Relaxed structures from a DFT study of these cases:
- bis(ethylcyclopentadienyl)ruthenium adsorbed on a full inhibitor layer of aniline (bound by aniline + OH* → C6H6N* + H2O; 3.6 per nm²) on wurtzite CoO(0001) with 5.7 bridging OH per nm² (a model of cobalt's native oxide)
- the reaction Ru(EtCp)2 → C14H17Ru* + H* (by C-H scission; Ru(EtCp)2 = bis(ethylcyclopentadienyl)ruthenium) at a full inhibitor layer of aniline (bound by aniline + OH* → C6H6N* + H2O; 3.6 per nm²) on wurtzite CoO(0001) with 5.7 bridging OH per nm² (a model of cobalt's native oxide)
- the reaction O-H* + Ru(EtCp)2 → O-Ru(EtCp)* + EtCpH (Ru(EtCp)2 = bis(ethylcyclopentadienyl)ruthenium) at a full inhibitor layer of aniline (bound by aniline + OH* → C6H6N* + H2O; 3.6 per nm²) on wurtzite CoO(0001) with 5.7 bridging OH per nm² (a model of cobalt's native oxide)
- the reaction [C6H5N]H* + Ru(EtCp)2 → [C6H5N]Ru(EtCp)* + EtCpH (Ru(EtCp)2 = bis(ethylcyclopentadienyl)ruthenium) at a full inhibitor layer of aniline (bound by aniline + OH* → C6H6N* + H2O; 3.6 per nm²) on wurtzite CoO(0001) with 5.7 bridging OH per nm² (a model of cobalt's native oxide)
- bis(ethylcyclopentadienyl)ruthenium adsorbed on a full inhibitor layer of aniline (bound by aniline + OH* → C6H6N* + H2O; 3.6 per nm²), less one molecule per cell, on wurtzite CoO(0001) with 5.7 bridging OH per nm² (a model of cobalt's native oxide)
- the reaction Ru(EtCp)2 → C14H17Ru* + H* (by C-H scission, and then H2O leaves to the gas; Ru(EtCp)2 = bis(ethylcyclopentadienyl)ruthenium) at a full inhibitor layer of aniline (bound by aniline + OH* → C6H6N* + H2O; 3.6 per nm²), less one molecule per cell, on wurtzite CoO(0001) with 5.7 bridging OH per nm² (a model of cobalt's native oxide)
- the reaction [C6H6N]* + Ru(EtCp)2 → EtCp* + [C6H6N]Ru(EtCp) (Ru(EtCp)2 = bis(ethylcyclopentadienyl)ruthenium) at a full inhibitor layer of aniline (bound by aniline + OH* → C6H6N* + H2O; 3.6 per nm²), less one molecule per cell, on wurtzite CoO(0001) with 5.7 bridging OH per nm² (a model of cobalt's native oxide)
- the reaction O-H* + Ru(EtCp)2 → O-Ru(EtCp)* + EtCpH (Ru(EtCp)2 = bis(ethylcyclopentadienyl)ruthenium) at a full inhibitor layer of aniline (bound by aniline + OH* → C6H6N* + H2O; 3.6 per nm²), less one molecule per cell, on wurtzite CoO(0001) with 5.7 bridging OH per nm² (a model of cobalt's native oxide)

They can include metastable forms and reference structures, such as a clean host or a free molecule. Learned potentials proposed many of the starting structures, and made any amorphous part.

A slab (C44Co48H59N5O51Ru), relaxed in r2SCAN+rVV10 with the first 40 atoms held:
208
Lattice="12.7368 0 0 -6.3684 11.0304 0 0 0 30" pbc="T T F"
H 1.754 0.906 6
H 8.122 0.905 6.001
H 0.161 3.662 6
H 6.529 3.664 6.001
H -1.429 6.42 6.001
H 4.937 6.42 6
H -3.023 9.176 6.001
H 3.343 9.177 6.001
O 1.616 0.841 6.953
O 7.983 0.842 6.953
O 4.662 0.851 7.036
O 11.029 0.853 7.035
O 0.023 3.599 6.952
O 3.07 3.609 7.035
O 6.391 3.6 6.953
O 9.437 3.61 7.036
O -1.568 6.356 6.953
O 1.477 6.366 7.035
O 4.799 6.357 6.953
O 7.845 6.368 7.035
O -3.161 9.113 6.953
O -0.115 9.124 7.035
O 3.206 9.114 6.953
O 6.253 9.125 7.036
Co -0.131 1.685 7.573
Co 6.237 1.686 7.574
Co -1.722 4.443 7.574
Co 4.645 4.444 7.575
Co -3.314 7.199 7.574
Co 3.053 7.201 7.575
Co -4.906 9.958 7.574
Co 1.461 9.959 7.574
Co 3.227 1.888 7.74
Co 9.595 1.89 7.74
Co 1.635 4.645 7.739
Co 8.002 4.647 7.74
Co 0.044 7.403 7.741
Co 6.411 7.405 7.74
Co -1.549 10.16 7.74
Co 4.818 10.162 7.739
O -0.13 1.855 9.54
O 6.352 1.892 9.528
O -1.71 4.613 9.54
O 4.69 4.558 9.533
O 3.216 7.322 9.501
O -3.179 7.405 9.493
O -4.84 10.133 9.511
O 1.536 10.07 9.512
O 3.204 1.801 9.706
O 9.559 1.849 9.709
O 1.545 4.53 9.686
O 7.899 4.653 9.69
O 0.05 7.319 9.695
O 6.353 7.409 9.686
O -1.517 10.134 9.683
O 4.824 10.166 9.703
Co 1.486 0.949 10.116
Co 7.915 0.891 10.118
Co 3.185 9.192 10.069
Co -3.205 9.255 10.09
Co -0.127 3.68 10.204
Co 4.784 6.404 10.207
Co -1.634 6.461 10.187
Co 6.296 3.705 10.252
Co 9.461 3.699 10.35
Co 1.668 6.393 10.295
Co 7.978 6.536 10.309
Co 4.84 0.933 10.372
Co 3.133 3.644 10.355
Co 0.017 9.161 10.391
Co 6.385 9.225 10.442
Co 11.114 0.933 10.495
O 7.936 0.696 12.036
O 1.432 1.009 12.05
O 3.167 9.079 11.966
O -3.208 9.334 11.99
O -0.225 3.746 12.146
O 4.962 6.23 12.137
O -1.601 6.486 12.135
O 6.357 3.725 12.238
O 1.857 6.284 12.222
O 8.087 6.697 12.212
O 4.977 0.927 12.338
O 9.275 3.683 12.339
O 3.007 3.538 12.425
O -0.067 9.017 12.362
O 6.412 9.218 12.392
O 11.057 0.9 12.506
Co 4.623 4.438 12.508
Co -1.828 4.641 12.589
Co 3.169 1.638 12.729
Co 3.41 7.336 12.715
Co 1.59 9.905 12.726
Co -4.754 10.222 12.715
Co 6.609 1.872 12.827
Co 0.151 7.096 12.812
Co -3.084 7.626 12.829
Co 9.327 1.742 12.939
Co -0.039 1.944 12.904
Co 7.783 4.925 12.927
Co 4.615 9.944 13.085
Co -1.679 10.057 13.089
Co 1.351 4.552 13.162
Co 6.251 7.37 13.281
O 3.018 0.055 13.964
O 4.584 8.098 14.043
H -2.183 5.589 14.251
O 2.679 10.155 14.337
N 7.911 2.202 14.399
H -1.135 7.922 14.423
N -2.029 8.417 14.414
N 0.659 2.968 14.499
N 0.465 6.015 14.484
H 8.171 3.175 14.575
N 7.276 6.021 14.563
H -0.23 3.417 14.724
H 6.363 10.812 14.731
H 8.082 6.62 14.753
H 2.928 0.203 14.913
H 5.941 0.474 14.945
H 1.318 6.35 14.931
H 2.347 10.863 14.904
H 5.465 4.106 14.951
H 3.228 2.42 15.158
C -1.744 5.292 15.211
H 3.118 6.892 15.179
C -0.402 5.593 15.484
H -4.28 9.437 15.451
C 5.796 10.5 15.603
C 7.606 1.642 15.659
C 1.153 2.522 15.731
Ru 4.08 9.217 15.744
C 6.541 0.746 15.815
H 10.628 1.072 15.799
C 6.799 5.565 15.801
C -2.33 8.615 15.767
C 2.506 2.228 15.949
C 5.865 4.525 15.874
H 1.481 8.884 15.911
H 9.086 4.711 15.967
C 11.113 0.205 16.226
C -2.615 4.893 16.214
C 3.049 7.325 16.173
C -3.541 9.169 16.196
H 6.784 8.58 16.281
C 6.058 9.357 16.447
H -0.441 7.873 16.466
C 2.179 8.367 16.559
H -0.752 2.648 16.7
H 9.157 2.684 16.715
C 8.32 2.005 16.81
C 0.288 2.375 16.828
C 0.019 5.45 16.816
C -1.404 8.261 16.763
C 7.305 6.075 17.009
H 8.047 6.867 16.98
C 6.187 0.266 17.069
H 4.792 3.176 17.123
C 5.502 3.987 17.096
H 1.048 5.669 17.06
C 2.934 1.711 17.169
H 2.996 5.442 17.226
H -1.024 10.628 17.159
H 3.971 1.425 17.292
C 3.343 6.476 17.378
C 4.396 10.605 17.445
C -2.188 4.794 17.531
C -3.798 9.373 17.546
H 4.409 6.358 17.585
C 5.237 9.455 17.614
C -0.86 5.086 17.82
H -4.724 9.85 17.836
C 1.961 8.245 18.004
C 7.955 1.538 18.062
C 0.725 1.914 18.056
C -1.69 8.402 18.108
H 3.627 10.938 18.123
C 6.883 0.664 18.204
C 2.056 1.556 18.234
C 6.934 5.53 18.23
C 6.034 4.473 18.285
H 9.848 4.519 18.311
C 2.596 7.159 18.49
C -2.889 8.977 18.519
H 1.351 8.937 18.571
H -0.493 5.015 18.839
H 5.05 7.664 18.794
H -0.954 8.081 18.836
H 0.015 1.821 18.871
H 8.51 1.871 18.934
C 5.433 8.679 18.883
H 6.513 8.563 19.026
H 7.366 5.935 19.14
H 6.584 0.303 19.181
H 2.408 1.157 19.177
H 5.75 4.029 19.232
H -3.108 9.12 19.571
H 2.364 5.548 19.826
C 2.601 6.62 19.879
H 3.744 9.445 20.006
C 4.827 9.36 20.103
H 5.234 10.366 20.232
H 3.622 6.654 20.28
H 0.615 7.234 20.48
C 1.643 7.312 20.836
H 1.878 8.373 20.937
H 5.041 8.791 21.008
H 1.691 6.864 21.828

A slab (C37Co48H49N5O51Ru), relaxed in r2SCAN+rVV10 with the first 40 atoms held:
191
Lattice="12.7368 0 0 -6.3684 11.0304 0 0 0 30" pbc="T T F"
H 1.754 0.906 6
H 8.122 0.905 6.001
H 0.161 3.662 6
H 6.529 3.664 6.001
H -1.429 6.42 6.001
H 4.937 6.42 6
H -3.023 9.176 6.001
H 3.343 9.177 6.001
O 1.616 0.841 6.953
O 7.983 0.842 6.953
O 4.662 0.851 7.036
O 11.029 0.853 7.035
O 0.023 3.599 6.952
O 3.07 3.609 7.035
O 6.391 3.6 6.953
O 9.437 3.61 7.036
O -1.568 6.356 6.953
O 1.477 6.366 7.035
O 4.799 6.357 6.953
O 7.845 6.368 7.035
O -3.161 9.113 6.953
O -0.115 9.124 7.035
O 3.206 9.114 6.953
O 6.253 9.125 7.036
Co -0.131 1.685 7.573
Co 6.237 1.686 7.574
Co -1.722 4.443 7.574
Co 4.645 4.444 7.575
Co -3.314 7.199 7.574
Co 3.053 7.201 7.575
Co -4.906 9.958 7.574
Co 1.461 9.959 7.574
Co 3.227 1.888 7.74
Co 9.595 1.89 7.74
Co 1.635 4.645 7.739
Co 8.002 4.647 7.74
Co 0.044 7.403 7.741
Co 6.411 7.405 7.74
Co -1.549 10.16 7.74
Co 4.818 10.162 7.739
O -0.102 1.849 9.548
O 6.349 1.85 9.546
O -1.724 4.606 9.538
O 4.7 4.562 9.522
O -3.174 7.4 9.489
O 3.217 7.352 9.5
O -4.832 10.149 9.511
O 1.518 10.061 9.522
O 3.207 1.791 9.705
O 9.532 1.838 9.718
O 1.535 4.538 9.675
O 7.903 4.626 9.685
O 0.03 7.335 9.692
O 6.356 7.407 9.677
O -1.526 10.143 9.686
O 4.832 10.171 9.702
Co 3.176 9.218 10.074
Co -3.205 9.251 10.087
Co 1.507 0.948 10.177
Co 7.906 0.862 10.185
Co -0.136 3.687 10.191
Co 6.297 3.677 10.228
Co -1.638 6.449 10.199
Co 4.78 6.413 10.188
Co 3.129 3.638 10.318
Co 1.655 6.409 10.252
Co 7.981 6.514 10.271
Co 4.818 0.924 10.425
Co 9.463 3.689 10.375
Co -0.009 9.167 10.42
Co 6.402 9.225 10.414
Co 11.115 0.95 10.467
O 3.215 9.15 11.981
O -3.216 9.286 11.985
O 7.958 0.617 12.119
O 1.473 0.991 12.12
O -0.243 3.764 12.13
O 4.966 6.214 12.109
O -1.585 6.477 12.14
O 6.365 3.683 12.217
O 1.839 6.318 12.175
O 8.073 6.64 12.171
O 3.011 3.544 12.338
O 4.926 0.898 12.391
O 9.288 3.678 12.364
Co 4.639 4.411 12.436
O -0.099 9.043 12.395
O 6.441 9.187 12.37
O 11.062 0.938 12.487
Co -1.826 4.653 12.675
Co 3.402 7.328 12.684
Co -4.733 10.201 12.749
Co 6.578 1.826 12.802
Co 0.15 7.129 12.828
Co -3.119 7.575 12.801
Co 1.637 9.842 12.826
Co -0.023 1.971 12.863
Co 7.766 4.895 12.924
Co 4.71 10.003 12.932
Co 3.154 1.685 12.951
Co 9.312 1.753 12.974
Co 1.363 4.591 13.085
Co -1.708 10.009 13.125
Co 6.269 7.346 13.237
O 4.564 8.045 14.002
O -3.335 10.958 14.022
H -2.104 5.671 14.302
N 7.856 2.232 14.388
N 0.831 2.999 14.405
N -2.159 8.269 14.448
N 0.535 6.069 14.494
N 7.262 6.054 14.548
H -1.261 7.783 14.486
O 2.022 8.86 14.527
H 3.497 3.238 14.618
H 8.002 3.226 14.567
H 8.147 6.531 14.734
H 0.323 10.898 14.674
H -0.045 3.294 14.836
H 1.389 6.424 14.923
H 2.996 0.027 14.981
H 4.775 5.221 14.959
C -1.612 5.147 15.133
H 1.372 9.1 15.198
H 6.424 10.776 15.233
Ru 3.907 9.383 15.3
C 1.636 2.51 15.434
C 3.036 2.613 15.381
C -0.275 5.475 15.44
H -4.514 9.208 15.415
H 10.534 1.231 15.521
C 6.842 0.392 15.618
C 7.439 1.659 15.595
H 9.293 4.274 15.769
C 6.678 5.771 15.792
C -2.549 8.404 15.784
C 5.352 5.327 15.876
C 5.582 10.535 15.87
C 10.75 0.301 16.032
C -2.415 4.468 16.041
C -3.788 8.936 16.176
H 4.912 2.185 16.327
C 3.838 2.075 16.39
H -0.714 7.584 16.549
C 1.077 1.922 16.582
H -0.001 1.885 16.672
C 0.19 5.119 16.719
C 5.457 9.399 16.717
C 7.525 2.348 16.816
H 7.9 3.364 16.834
C -1.678 8 16.815
H 6.134 8.56 16.794
H -0.464 9.892 16.777
C 0.025 10.857 16.798
H 1.218 5.35 16.982
C 7.388 5.957 16.99
H 8.408 6.325 16.953
C 3.557 10.715 17.014
H 3.742 4.712 17.141
C 4.768 5.06 17.105
H 2.015 7.761 17.169
C -1.932 4.103 17.287
H 8.972 0.049 17.362
C 4.194 9.503 17.416
C 3.265 1.454 17.487
C -4.091 9.109 17.522
C 1.874 1.41 17.587
C -0.626 4.46 17.622
H -5.036 9.56 17.792
C 6.525 0.503 18.007
C 7.076 1.779 17.999
H 10.173 3.572 17.989
C 6.799 5.683 18.217
C -2.008 8.129 18.153
C 2.189 8.15 18.176
H 3.888 1.03 18.263
C 5.488 5.223 18.285
H 4.266 7.571 18.264
H 1.559 9.032 18.306
C 3.667 8.478 18.367
H 1.407 0.961 18.457
C -3.216 8.709 18.523
H -0.226 4.194 18.594
H 6.164 0.054 18.925
H 7.145 2.354 18.916
H 1.863 7.391 18.892
H -1.304 7.789 18.906
H 7.376 5.836 19.123
H 5.028 5.005 19.242
H 3.83 8.845 19.388
H -3.477 8.838 19.566

A slab (C30Co48H41N5O51), relaxed in r2SCAN+rVV10 with the first 40 atoms held:
175
Lattice="12.7368 0 0 -6.3684 11.0304 0 0 0 27.5" pbc="T T F"
H 1.754 0.906 6
H 8.122 0.905 6.001
H 0.161 3.662 6
H 6.529 3.664 6.001
H -1.429 6.42 6.001
H 4.937 6.42 6
H -3.023 9.176 6.001
H 3.343 9.177 6.001
O 1.616 0.841 6.953
O 7.983 0.842 6.953
O 4.662 0.851 7.036
O 11.029 0.853 7.035
O 0.023 3.599 6.952
O 3.07 3.609 7.035
O 6.391 3.6 6.953
O 9.437 3.61 7.036
O -1.568 6.356 6.953
O 1.477 6.366 7.035
O 4.799 6.357 6.953
O 7.845 6.368 7.035
O -3.161 9.113 6.953
O -0.115 9.124 7.035
O 3.206 9.114 6.953
O 6.253 9.125 7.036
Co -0.131 1.685 7.573
Co 6.237 1.686 7.574
Co -1.722 4.443 7.574
Co 4.645 4.444 7.574
Co -3.314 7.199 7.574
Co 3.053 7.201 7.574
Co -4.906 9.958 7.574
Co 1.461 9.959 7.574
Co 3.227 1.888 7.74
Co 9.595 1.89 7.74
Co 1.635 4.645 7.739
Co 8.002 4.647 7.74
Co 0.044 7.403 7.741
Co 6.411 7.405 7.739
Co -1.549 10.16 7.74
Co 4.818 10.162 7.739
O -0.06 1.833 9.543
O 6.355 1.89 9.5
O 4.692 4.516 9.542
O 3.217 7.349 9.482
O -3.179 7.376 9.53
O 1.501 10.045 9.524
O -4.784 10.148 9.523
O -1.655 4.573 9.561
O 3.15 1.824 9.701
O 9.51 1.859 9.67
O 1.563 4.552 9.694
O 7.946 4.615 9.697
O -0.023 7.347 9.702
O 6.357 7.407 9.68
O -1.563 10.093 9.701
O 4.789 10.154 9.667
Co 7.901 0.881 10.111
Co 4.766 6.374 10.118
Co 3.161 9.201 10.09
Co 6.318 3.689 10.243
Co 1.63 6.44 10.196
Co -3.23 9.214 10.228
Co 1.504 0.921 10.267
Co 4.804 0.943 10.254
Co -0.076 3.642 10.256
Co -1.646 6.406 10.253
Co 7.975 6.484 10.273
Co 6.39 9.278 10.343
Co 11.095 0.96 10.373
Co 3.14 3.648 10.411
Co 9.514 3.671 10.401
Co -0.011 9.169 10.446
O 7.871 0.675 12.006
O 4.868 6.23 12.044
O 3.234 9.088 11.986
O 1.807 6.485 12.121
O 1.499 0.961 12.225
O 4.908 1.001 12.194
O -0.029 3.622 12.224
O 6.372 3.674 12.19
O -1.582 6.357 12.219
O 7.934 6.568 12.23
O -3.214 9.217 12.157
O 10.953 0.932 12.281
O 6.427 9.377 12.285
O 3.048 3.629 12.435
O 9.405 3.601 12.368
O -0.059 9.079 12.485
Co 3.411 7.343 12.699
Co 6.268 7.456 12.68
Co 1.682 9.942 12.742
Co 3.179 1.731 12.831
Co 6.544 1.824 12.81
Co -1.677 4.507 12.756
Co 4.762 4.509 12.847
Co 1.466 4.708 12.909
Co 7.885 4.739 12.912
Co 0.103 7.148 12.869
Co -3.151 7.411 12.873
Co -1.675 10.176 12.886
Co -0.112 1.781 12.954
Co 4.696 10.088 13.001
Co 9.25 1.639 13.082
Co -4.709 10.21 13.095
O 4.778 8.108 13.975
O 3.358 0.156 14.087
O 3.042 10.689 14.078
H -1.006 3.794 14.4
N 0.708 5.874 14.412
H 7.454 8.288 14.389
N 7.696 2.11 14.456
N -0.684 1.426 14.747
H 7.79 3.098 14.705
H 5.5 3.365 14.656
N -2.741 7.748 14.715
H 0.357 10.643 14.692
H 11.108 1.051 14.809
N 7.497 5.159 14.801
H 1.479 6.369 14.858
H 4.839 7.83 14.898
H 3.28 0.106 15.047
C 5.213 4.357 15.012
H 2.848 10.608 15.017
C -1.253 4.618 15.09
H 8.145 5.835 15.201
H -1.898 7.418 15.172
C -4.806 8.898 15.158
H 1.734 2.281 15.272
H 3.165 3.787 15.32
C 6.273 5.266 15.356
C -0.267 5.583 15.363
C -3.474 8.551 15.521
C 6.971 0.092 15.639
C 7.452 1.41 15.642
C 3.926 4.521 15.558
H 9.725 3.61 15.742
H 6.096 9.866 15.717
C -0.22 1.771 15.987
C -2.303 4.397 15.972
C 7.124 9.668 16.004
C 1.093 2.248 16.152
C 5.956 6.267 16.317
C 3.629 5.567 16.412
C -0.344 6.261 16.589
H 6.746 6.932 16.649
C -2.989 9.083 16.738
H 2.636 5.669 16.832
C 4.677 6.411 16.815
H 0.425 6.986 16.839
H 0.086 9.385 16.762
C 0.436 10.41 16.817
C 7.677 2.006 16.896
H 7.994 3.043 16.933
H 10.685 1.332 17.04
H -1.975 8.85 17.037
C 11.709 1.684 17.14
C -2.406 5.123 17.148
C -5.109 10.172 17.19
C 1.573 2.617 17.397
H 2.596 2.963 17.496
C -1.395 6.026 17.466
H 4.486 7.195 17.542
C -3.789 9.871 17.542
H 9.513 4.95 17.836
H -5.718 10.794 17.829
C 0.702 11 18.048
C 7.491 1.296 18.074
C -0.545 2.065 18.38
H -1.429 6.558 18.409
C 0.759 2.535 18.526
H -3.383 10.266 18.467
H 7.683 1.787 19.022
H 0.573 10.445 18.968
H 11.542 1.997 19.246
H 1.134 2.831 19.497

A slab (C44Co48H59N5O51Ru), relaxed in r2SCAN+rVV10 with the first 40 atoms held:
208
Lattice="12.7368 0 0 -6.3684 11.0304 0 0 0 30" pbc="T T F"
H 1.754 0.906 6
H 8.122 0.905 6.001
H 0.161 3.662 6
H 6.529 3.664 6.001
H -1.429 6.42 6.001
H 4.937 6.42 6
H -3.023 9.176 6.001
H 3.343 9.177 6.001
O 1.616 0.841 6.953
O 7.983 0.842 6.953
O 4.662 0.851 7.036
O 11.029 0.853 7.035
O 0.023 3.599 6.952
O 3.07 3.609 7.035
O 6.391 3.6 6.953
O 9.437 3.61 7.036
O -1.568 6.356 6.953
O 1.477 6.366 7.035
O 4.799 6.357 6.953
O 7.845 6.368 7.035
O -3.161 9.113 6.953
O -0.115 9.124 7.035
O 3.206 9.114 6.953
O 6.253 9.125 7.036
Co -0.131 1.685 7.573
Co 6.237 1.686 7.574
Co -1.722 4.443 7.574
Co 4.645 4.444 7.575
Co -3.314 7.199 7.574
Co 3.053 7.201 7.575
Co -4.906 9.958 7.574
Co 1.461 9.959 7.574
Co 3.227 1.888 7.74
Co 9.595 1.89 7.74
Co 1.635 4.645 7.739
Co 8.002 4.647 7.74
Co 0.044 7.403 7.741
Co 6.411 7.405 7.74
Co -1.549 10.16 7.74
Co 4.818 10.162 7.739
O -0.054 1.861 9.519
O 6.388 1.854 9.524
O 4.715 4.551 9.549
O -3.196 7.363 9.525
O 3.18 7.406 9.5
O 1.484 10.086 9.547
O -4.769 10.165 9.497
O -1.674 4.562 9.552
O 9.48 1.801 9.695
O 3.202 1.858 9.691
O 1.571 4.581 9.696
O 7.926 4.594 9.692
O -0.039 7.317 9.691
O 6.348 7.381 9.671
O -1.599 10.104 9.681
O 4.759 10.1 9.668
Co 4.722 6.416 10.134
Co 1.538 0.955 10.168
Co -0.074 3.673 10.236
Co 1.624 6.462 10.242
Co -3.234 9.2 10.216
Co 3.097 9.229 10.201
Co 4.826 0.935 10.278
Co 7.879 0.858 10.321
Co 11.126 0.929 10.285
Co 6.312 3.655 10.254
Co -1.666 6.395 10.253
Co 7.965 6.464 10.265
Co 6.409 9.256 10.26
Co 9.5 3.643 10.356
Co 3.154 3.681 10.397
Co -0.042 9.16 10.392
O 1.573 1.015 12.097
O 4.807 6.358 12.067
O -3.261 9.172 12.137
O 3.129 9.311 12.128
O 11.143 0.886 12.219
O 4.882 0.958 12.218
O 6.332 3.618 12.213
O -0.044 3.656 12.187
O -1.659 6.323 12.209
O 7.911 6.533 12.214
O 1.805 6.558 12.172
O 6.513 9.353 12.198
O 7.85 0.729 12.273
O 9.376 3.574 12.336
O -0.203 9.043 12.35
O 3.045 3.684 12.419
Co 4.753 4.589 12.748
Co 6.296 7.476 12.703
Co 3.196 1.783 12.814
Co -1.713 4.486 12.766
Co 0.014 7.143 12.833
Co 3.36 7.501 12.776
Co 4.793 10.089 12.837
Co 9.487 1.638 12.883
Co 0.04 1.834 12.926
Co 1.442 4.743 12.9
Co 7.855 4.709 12.887
Co -3.203 7.397 12.905
Co -1.738 10.128 12.891
Co 6.424 1.815 13.006
Co 1.475 9.909 13.037
Co -4.7 10.287 12.971
O 4.838 8.295 13.968
O 3.254 0.158 14.054
H -1.047 3.644 14.352
N 0.586 5.81 14.389
H 5.164 3.821 14.503
H 7.503 8.572 14.45
N -0.329 1.411 14.73
N -2.729 7.753 14.719
O 9.463 1.169 14.757
N 7.485 5.168 14.761
H 1.293 6.383 14.849
H 0.504 8.427 14.79
H 9.278 0.233 14.919
H 11.43 1.132 14.854
H 7.36 3.252 14.867
C 5.08 4.825 14.946
H 4.914 8.113 14.913
C 1.35 9.12 14.917
H 3.004 0.097 14.984
H 7.919 1.737 15.029
N 7.011 2.281 14.959
C -1.335 4.46 15.039
H 2.063 2.52 15.145
H -1.914 7.325 15.146
H 8.243 5.68 15.209
H 2.209 8.48 15.161
H 2.97 4.596 15.27
C -0.373 5.45 15.332
C 6.295 5.469 15.337
C -4.737 8.947 15.348
C 3.86 5.148 15.556
C -3.429 8.484 15.632
H 4.887 0.802 15.657
H 9.73 3.316 15.719
H 0.713 11.01 15.758
C 0.177 1.837 15.93
C -2.351 4.151 15.943
C 1.446 2.433 16.041
H 6.274 10.036 16.011
C 0.998 10.022 16.113
C 6.34 2.255 16.239
C -5.466 9.693 16.27
C 6.197 6.391 16.412
C 5.25 1.428 16.465
C 3.788 6.112 16.542
C -0.453 6.086 16.581
H 3.682 8.795 16.551
H 0.099 9.654 16.62
H 0.289 6.839 16.838
H 7.107 6.85 16.783
C -2.907 8.81 16.905
H 11.154 1.293 17.038
H 2.846 6.377 17.006
C 4.984 6.691 16.995
C -0.594 1.734 17.108
H 7.657 3.718 17.081
C -2.444 4.828 17.148
C 2.073 10.221 17.143
H -1.905 8.478 17.15
C 3.34 9.564 17.223
C 1.904 2.922 17.256
C 6.811 3.069 17.268
H 2.879 3.39 17.309
C -1.467 5.765 17.472
C -4.931 9.993 17.515
C 4.649 1.396 17.717
H 4.952 7.384 17.829
C -3.653 9.523 17.824
H 3.79 0.759 17.876
H 9.525 4.576 17.87
C 8.399 0.142 18.214
H -5.485 10.599 18.22
C -0.124 2.213 18.316
C 4.068 10.089 18.333
H 7.572 0.802 18.427
C 1.13 2.815 18.407
H -1.495 6.246 18.442
C 6.195 3.054 18.512
H 5.067 9.806 18.632
C 5.116 2.209 18.744
H 1.621 6.293 18.818
H -3.224 9.734 18.799
C 9.625 0.063 18.944
H -0.443 8.056 18.903
Ru 2.221 9.199 19.085
H -0.751 2.129 19.199
H 6.565 3.699 19.301
H 1.495 3.2 19.352
C 1.533 7.147 19.473
C 0.433 8.056 19.535
H 4.629 2.194 19.712
H 9.895 0.662 19.801
H -0.861 10.384 20.132
C 2.466 7.527 20.485
C 0.669 8.999 20.587
H 3.4 7.034 20.704
H 7.447 0.724 20.936
C -0.282 10.075 21.009
C 1.934 8.662 21.172
C 6.75 0.263 21.636
H -1.002 9.648 21.72
H 6.003 1.007 21.917
H 2.41 9.18 21.991
H 0.936 11.026 22.538
